Relaxed structures: Pnma CaTiO3(100) on Ia-3 Lu2O3(110)

2 cells of CaTiO3(100) on 1 of Lu2O3(110), with [01-1] along [1-1-1]; the film is strained by −4.5% and −5.0% in the plane and +3.6% along its normal. The learned potential PET-MAD placed the film on the substrate, for up to three pairs of terminations. DFT then relaxed up to 6 Å on each side of the interface, with the rest of the substrate held and the rest of the film rigid, and the same atoms of each slab alone.

The strained slab of Pnma CaTiO3(100) alone (28 Ca, 84 O and 28 Ti atoms), relaxed in r2SCAN+rVV10:
140
Lattice="8.8676 0 0 -2.9559 8.3605 0 0 0 32" pbc="T T F"
O 1.401 2.245 6.61
O -1.329 4.175 6.609
O 4.356 6.426 6.61
O 1.625 8.356 6.609
O 7.663 1.455 7.103
O 1.75 5.636 7.103
Ca 3.557 1.919 7.187
O 4.928 3.858 7.186
Ca 6.511 6.098 7.187
O -0.987 8.035 7.182
Ti 0.582 0.987 7.508
Ti 6.626 2.984 7.509
Ti 3.537 5.169 7.509
Ti 0.713 7.165 7.508
Ca 0.56 3.951 7.885
Ca 3.514 8.132 7.885
O 5.313 1.77 8.743
O 2.83 3.526 8.743
O -0.6 5.95 8.744
O 5.786 7.705 8.744
O 0.867 1.739 9.174
O 7.241 3.503 9.174
O 3.822 5.921 9.174
O 1.328 7.684 9.174
Ca 4.902 3.821 9.964
Ca -1.01 8.002 9.966
O 6.668 0.049 10.251
Ti 4.974 0.835 10.347
Ti 2.062 2.895 10.346
O 0.756 4.229 10.251
Ti -0.938 5.015 10.347
Ti 5.018 7.075 10.346
O 3.192 1.404 10.509
O 6.147 5.583 10.51
Ca 7.977 1.901 10.73
Ca 2.065 6.081 10.73
O 5.559 2.213 11.512
O 3.167 3.906 11.511
O -0.353 6.393 11.512
O -2.745 8.086 11.512
O 1.139 2.191 12.024
O -1.293 3.91 12.024
O 4.094 6.372 12.024
O 1.662 8.09 12.024
Ca 3.529 1.881 12.846
Ca 6.485 6.061 12.846
O 7.661 1.451 13.036
O 1.749 5.632 13.036
Ti 0.53 0.774 13.179
Ti 6.44 2.862 13.181
Ti 3.486 4.954 13.179
Ti 0.529 7.043 13.181
O 2.266 0.094 13.322
O 5.222 4.274 13.322
Ca 0.484 3.847 13.512
Ca 3.44 8.027 13.512
O 5.301 1.808 14.352
O 2.87 3.527 14.353
O -0.61 5.988 14.352
O 5.826 7.708 14.353
O 0.868 1.81 14.824
O 7.302 3.527 14.825
O 3.824 5.99 14.824
O 1.391 7.708 14.825
Ca 4.918 3.846 15.666
Ca -0.994 8.027 15.666
O 6.7 0.095 15.857
O 0.788 4.275 15.857
Ti 4.963 0.772 16
Ti 2.008 2.863 15.998
Ti -0.949 4.952 16
Ti 4.964 7.043 15.998
O 3.226 1.45 16.142
O 6.182 5.63 16.142
Ca 7.963 1.879 16.333
Ca 2.052 6.06 16.333
O 5.58 2.2 17.17
O 3.146 3.918 17.172
O -0.332 6.38 17.17
O -2.766 8.098 17.172
O 1.146 2.198 17.646
O -1.288 3.918 17.646
O 4.102 6.378 17.646
O 1.668 8.098 17.646
Ca 3.529 1.881 18.486
Ca 6.485 6.061 18.486
O 7.661 1.451 18.675
O 1.749 5.632 18.675
Ti 0.53 0.774 18.819
Ti 6.44 2.862 18.82
Ti 3.486 4.954 18.819
Ti 0.529 7.043 18.82
O 2.266 0.094 18.962
O 5.222 4.274 18.962
Ca 0.484 3.847 19.152
Ca 3.44 8.027 19.152
O 5.301 1.808 19.991
O 2.87 3.527 19.992
O -0.61 5.988 19.991
O 5.826 7.708 19.992
O 0.851 1.812 20.469
O 7.313 3.512 20.47
O 3.807 5.992 20.469
O 1.402 7.692 20.47
Ca 4.897 3.818 21.275
Ca -1.014 7.998 21.275
O 6.718 0.12 21.489
O 0.807 4.3 21.489
Ti 4.942 0.705 21.655
Ti 1.951 2.822 21.652
Ti -0.97 4.885 21.655
Ti 4.907 7.003 21.652
O 3.245 1.478 21.763
O 6.201 5.658 21.763
Ca 7.97 1.889 22.003
Ca 2.058 6.07 22.003
O 5.642 2.209 22.82
O 3.135 3.979 22.822
O -0.27 6.389 22.82
O -2.777 8.159 22.822
O 1.172 2.188 23.246
O -1.308 3.941 23.246
O 4.128 6.368 23.246
O 1.648 8.122 23.246
Ca 3.443 1.763 24.131
Ca 6.399 5.943 24.131
Ti 0.464 0.556 24.484
Ti 6.257 2.729 24.483
Ti 3.42 4.736 24.484
Ti 0.345 6.909 24.483
O 7.961 1.877 24.842
Ca 0.444 3.791 24.805
O 2.049 6.058 24.842
Ca 3.4 7.971 24.805
O 2.248 0.067 24.894
O 5.204 4.248 24.894
O 5.346 1.537 25.387
O 2.596 3.481 25.389
O -0.566 5.717 25.387
O 5.552 7.661 25.389

The interface (28 Ca, 40 Lu, 144 O and 28 Ti atoms), relaxed in r2SCAN+rVV10:
240
Lattice="8.8676 0 0 -2.9559 8.3605 0 0 0 51.2" pbc="T T F"
O 0.826 4.126 6.785
O 3.718 2.289 6.869
Lu 4.181 0.213 7.015
O 6.438 5.718 7.007
O 2.374 6.754 7.026
Lu 1.488 2.146 7.189
Lu 4.46 6.322 7.226
O 2.187 0.006 7.409
O 8.203 1.874 7.377
Lu -1.201 4.028 7.367
Lu 1.667 5.172 8.457
O 5.08 7.588 8.739
O 5.077 0.771 8.796
O 3.911 5.049 8.768
Lu -1.661 7.018 8.787
Lu 4.254 2.891 8.872
O 6.369 3.281 9.035
O -0.438 5.22 9.024
Lu 7.225 1.225 9.131
O 1.996 2.998 9.067
O -0.718 8.261 10.387
O 1.968 6.208 10.465
Lu 4.228 6.411 10.514
O -0.435 2.232 10.66
Lu -1.466 4.191 10.731
Lu 1.472 8.357 10.746
O 6.359 6.129 10.806
Lu 1.685 1.959 10.959
O 3.935 2.155 10.966
O 6.63 0.071 11.071
Lu -1.282 7.177 12.317
O 6.361 3.132 12.393
O 3.927 5.407 12.401
O -0.449 5.082 12.478
Lu 7.586 1.322 12.557
O 1.985 3.361 12.636
Lu 1.674 5.503 12.557
O 0.832 0.77 12.721
O 0.832 7.595 12.713
Lu 4.238 3.274 12.797
O 3.788 8.356 14.047
Lu 7.194 4.319 14.127
O -2.252 6.504 14.132
O 3.659 1.77 14.282
Lu 1.478 2.09 14.367
Lu 4.434 6.27 14.367
O -0.704 2.41 14.452
O 2.252 6.037 14.602
Lu 1.674 8.222 14.607
O 5.079 4.185 14.687
Lu 7.586 0.906 15.937
O 2.123 3.41 16.013
O -0.832 4.946 16.021
O 0.971 0.819 16.098
Lu 4.238 2.858 16.177
Lu -1.674 7.038 16.177
O 5.463 1.048 16.341
O 4.941 7.134 16.333
O 0.449 7.459 16.256
Lu 1.282 5.364 16.417
Lu 1.282 2.229 17.747
O 5.208 4.094 17.668
O 7.896 2.046 17.752
O 2.507 6.411 17.902
Lu 4.434 0 17.987
Lu -1.478 4.18 17.987
O 3.405 1.95 18.072
Lu 4.63 6.132 18.227
O -1.985 6.315 18.222
O 0.703 4.267 18.307
O 0.982 1.22 19.646
Lu 4.637 3.003 19.556
O 0.432 7.294 19.623
O 5.464 0.904 19.715
Lu 7.589 1.322 19.77
Lu 1.691 5.494 19.798
O 6.762 3.421 19.943
O 4.933 7.546 19.883
O 3.805 4.967 19.974
Lu -1.705 7.456 20.007
Lu 4.216 0.12 21.347
O 3.608 2.289 21.312
O 0.9 4.126 21.317
O 6.561 5.967 21.519
Lu 1.474 2.064 21.652
Lu 4.384 6.245 21.7
O 2.228 6.588 21.686
O 8.188 1.804 21.802
Lu -1.28 4.05 21.871
O -0.84 8.347 21.951
Lu 1.655 5.028 23.141
O 5.021 0.742 23.212
O 3.818 4.894 23.177
Lu 4.267 2.853 23.296
O 6.344 3.158 23.268
Lu -1.637 6.987 23.273
Lu 7.005 1.139 23.418
O -0.428 5.336 23.441
O 5.146 7.562 23.564
O 1.991 2.857 23.709
O 1.42 5.322 25.465
O -1.409 7.238 25.493
O 7.157 1.147 25.582
O 4.462 2.936 25.571
Ca 2.23 3.24 25.912
Ca 5.224 7.488 25.883
O 7.052 3.772 26.193
O 1.134 7.941 26.186
O 3.867 5.471 26.342
O 0.806 1.233 26.382
Ti 5.259 4.23 26.52
Ti 2.327 0.1 26.583
Ti -0.761 2.287 26.628
Ti 2.24 6.456 26.561
Ca -0.562 5.478 26.672
Ca 5.288 1.274 26.875
O 0.549 3.471 27.646
O 3.009 1.697 27.687
O 6.007 5.893 27.664
O 3.521 7.657 27.678
O 7.448 1.739 28.217
O 4.988 3.461 28.165
O 1.558 5.893 28.152
O -0.907 7.633 28.166
Ca 0.935 1.369 28.946
Ca 3.904 5.548 28.909
O 5.071 0.958 29.223
O -0.821 5.151 29.188
Ti 6.776 0.177 29.328
Ti 3.775 2.311 29.318
Ti 0.859 4.373 29.3
Ti -2.14 6.473 29.267
O 2.643 3.797 29.484
O 5.602 7.972 29.49
Ca 6.726 3.324 29.722
Ca 0.813 7.474 29.718
O 2.673 1.295 30.475
O 0.268 2.992 30.461
O 5.637 5.461 30.462
O 3.232 7.155 30.469
O 7.128 1.281 31.002
O 4.696 3.004 30.995
O 1.218 5.464 30.989
O -1.207 7.19 30.998
Ca 2.309 3.316 31.814
Ca 5.265 7.496 31.814
O 7.047 3.744 32.003
O 1.135 7.924 32.003
Ti 2.354 0.243 32.148
Ti -0.603 2.332 32.147
Ti 5.31 4.424 32.148
Ti 2.353 6.512 32.147
O 0.616 0.921 32.29
O 3.572 5.102 32.29
Ca 5.352 1.351 32.48
Ca -0.56 5.531 32.48
O 2.969 1.669 33.319
O 0.537 3.388 33.321
O 5.924 5.849 33.319
O 3.493 7.568 33.321
O 7.4 1.667 33.791
O 4.97 3.389 33.793
O 1.489 5.848 33.791
O -0.942 7.57 33.793
Ca 0.919 1.351 34.633
Ca 3.875 5.531 34.633
O 5.05 0.921 34.824
O -0.862 5.101 34.824
Ti 6.788 0.242 34.965
Ti 3.832 2.333 34.968
Ti 0.876 4.423 34.965
Ti -2.079 6.513 34.968
O 2.614 3.745 35.109
O 5.57 7.925 35.109
Ca 6.744 3.315 35.3
Ca 0.832 7.496 35.3
O 2.692 1.276 36.137
O 0.261 2.998 36.139
O 5.647 5.456 36.137
O 3.217 7.178 36.139
O 7.127 1.276 36.613
O 4.695 2.998 36.614
O 1.215 5.456 36.613
O -1.217 7.178 36.614
Ca 2.309 3.316 37.453
Ca 5.265 7.496 37.453
O 7.047 3.744 37.643
O 1.135 7.924 37.643
Ti 2.354 0.243 37.788
Ti -0.603 2.332 37.786
Ti 5.31 4.424 37.788
Ti 2.353 6.512 37.786
O 0.616 0.921 37.929
O 3.572 5.102 37.929
Ca 5.352 1.351 38.119
Ca -0.56 5.531 38.119
O 2.969 1.669 38.959
O 0.537 3.388 38.96
O 5.924 5.849 38.959
O 3.493 7.568 38.96
O 7.393 1.683 39.437
O 4.989 3.384 39.437
O 1.481 5.864 39.437
O -0.923 7.565 39.437
Ca 0.939 1.38 40.243
Ca 3.895 5.56 40.243
O 5.032 0.895 40.457
O -0.88 5.076 40.457
Ti 6.807 0.309 40.62
Ti 3.888 2.375 40.622
Ti 0.895 4.489 40.62
Ti -2.023 6.556 40.622
O 2.594 3.718 40.731
O 5.55 7.898 40.731
Ca 6.737 3.306 40.97
Ca 0.825 7.487 40.97
O 2.704 1.214 41.787
O 0.199 2.988 41.789
O 5.66 5.395 41.787
O 3.155 7.168 41.789
O 7.145 1.256 42.213
O 4.665 3.009 42.213
O 1.234 5.436 42.213
O -1.246 7.189 42.213
Ca 2.391 3.436 43.098
Ca 5.347 7.616 43.098
Ti 2.419 0.461 43.451
Ti -0.419 2.467 43.452
Ti 5.375 4.641 43.451
Ti 2.537 6.647 43.452
Ca 5.392 1.407 43.773
O 6.745 3.319 43.81
Ca -0.52 5.587 43.773
O 0.833 7.499 43.81
O 0.636 0.947 43.861
O 3.592 5.128 43.861
O 3.239 1.717 44.355
O 0.489 3.662 44.356
O 6.195 5.897 44.355
O 3.445 7.842 44.356
